Relaxed structures from a DFT study of Sn on Si's site next to interstitial O in SiO2 (P3221)

They can include metastable forms, forms that only their symmetry keeps from distorting, and reference structures, such as a clean host or a free molecule. Many lattices were held, and may come from another functional. Learned potentials proposed many of the starting structures, and made any amorphous part.

A supercell with the defect (97 O, 47 Si and 1 Sn atoms, charge -2), relaxed in r2SCAN:
145
Lattice="-12.2981 4.2602 0 -2.4596 -12.7805 0 7.3788 4.2602 10.8321" pbc="T T T"
Si -6.222 -10.476 0.028
Si -3.592 -6.233 0.01
Si -6.061 -1.953 0.016
Si -1.152 -2.013 0.009
Si -8.524 -6.242 0.065
Sn -13.259 -6.317 0.211
O -11.308 -6.021 0.322
O -6.943 -6.085 0.465
O -2.123 -5.99 0.643
O -9.508 -1.731 0.613
O -11.985 2.47 0.611
O -2.776 -11.134 0.668
O -4.594 -1.74 0.654
O -7.14 2.59 0.663
O -5.034 -10.003 0.985
O -4.818 1.549 0.988
O -9.544 1.671 1.046
O -11.945 -2.487 1.148
O -4.549 -6.741 1.212
O -2.146 -2.508 1.19
O -7.055 -2.419 1.199
O -9.255 -6.656 1.422
Si -6.063 -6.525 1.742
Si -3.834 -10.761 1.765
Si -1.107 -6.522 1.784
Si -3.615 -2.29 1.819
Si -8.542 -2.245 1.808
Si -10.937 2.044 1.768
Si -6.155 1.965 1.776
Si -10.92 -6.629 1.853
O -12.668 -7.053 2.014
O -6.6 -7.875 2.429
O -1.601 -7.916 2.424
O -4.143 -3.694 2.413
O -9.033 -3.643 2.413
O -6.746 0.609 2.407
O -1.911 0.644 2.434
O -11.456 0.679 2.469
O -10.797 -8.028 2.793
O -10.771 3.244 2.792
O -10.948 -5.36 2.95
O -6.079 -5.372 2.888
O -3.379 -9.775 2.964
O -1.011 -5.401 2.952
O -8.534 -1.169 3.018
O -3.594 -1.237 3.046
O -5.874 3.017 2.957
Si -9.858 4.476 3.406
Si -2.526 -8.57 3.581
Si -7.492 -8.549 3.59
Si -9.965 -4.286 3.576
Si -5.105 -4.29 3.572
Si -0.086 -4.247 3.602
Si -7.601 -0.003 3.631
Si -2.695 -0.037 3.65
O -3.524 -7.428 4.147
O -5.983 -3.117 4.242
O -1.044 -3.118 4.24
O -8.424 -7.48 4.34
O -10.809 -3.097 4.294
O -8.526 1.117 4.299
O -3.649 1.041 4.37
O 1.438 1.129 4.358
O -4.19 -4.963 4.724
O -8.993 -4.918 4.712
O -6.576 -0.612 4.729
O -1.655 -0.617 4.742
O -4.023 3.623 4.708
O -1.624 -9.1 4.808
O 0.847 -4.861 4.771
O -9.237 3.621 4.774
Si -3.622 -6.343 5.335
Si -8.506 -6.283 5.406
Si 1.377 -6.233 5.441
Si -6.045 -1.982 5.395
Si -1.113 -1.987 5.394
Si -8.622 2.315 5.398
Si -3.622 2.251 5.442
Si 1.36 2.278 5.44
O -2.165 -6.077 5.972
O -7.03 -6.031 6.018
O -4.584 -1.756 6.042
O -7.131 2.556 6.016
O 0.326 -1.738 6.059
O -2.148 2.444 6.065
O 2.799 2.583 6.112
O -9.507 -1.695 6.167
O -4.605 -6.913 6.487
O -2.117 -2.513 6.538
O 0.321 -6.71 6.573
O -7.048 -2.467 6.557
O 2.763 -2.522 6.627
O 0.346 1.818 6.624
O -4.659 1.872 6.616
O -7.035 6.09 6.624
Si -6.044 -6.609 7.157
Si -1.161 -6.505 7.165
Si -3.571 -2.289 7.195
Si 1.309 -2.227 7.246
Si -6.155 2.046 7.193
Si -1.128 1.989 7.236
Si -8.461 -2.225 7.292
Si 3.799 2.073 7.262
O -1.631 -7.902 7.827
O -4.044 -3.727 7.753
O -6.66 0.646 7.797
O -4.189 4.818 7.799
O -8.972 -3.645 7.87
O 0.71 -3.563 7.928
O -1.628 0.603 7.88
O 3.289 0.696 7.93
O -5.893 -5.522 8.323
O -1.183 -5.343 8.289
O -3.475 -1.169 8.35
O 1.398 -1.073 8.373
O -6.107 3.132 8.398
O -1.087 3.14 8.382
O 3.845 3.211 8.413
O 3.939 -5.422 8.499
Si -5.044 -4.278 8.913
Si 2.376 -8.464 9.05
Si -0.299 -4.202 9.022
Si -5.109 4.243 9.002
Si -0.122 4.281 8.99
Si -2.558 -0.041 9.052
Si 2.328 0.045 9.054
Si -7.465 0.061 9.088
O -6.015 -3.121 9.383
O 3.811 -3.054 9.643
O -3.499 1.132 9.643
O -1.025 5.47 9.587
O 1.539 -7.245 9.678
O -1.251 -3.096 9.697
O 1.374 1.177 9.698
O -6.017 5.397 9.666
O -4.142 3.619 10.137
O 0.566 -4.88 10.198
O -4.17 -4.846 10.161
O -1.565 -0.577 10.199
O 3.246 -0.575 10.234
O 5.692 3.62 10.214
O 0.802 3.678 10.173
O -6.463 -0.314 10.27
Si -3.583 2.253 10.795
Si -1.169 6.555 10.779
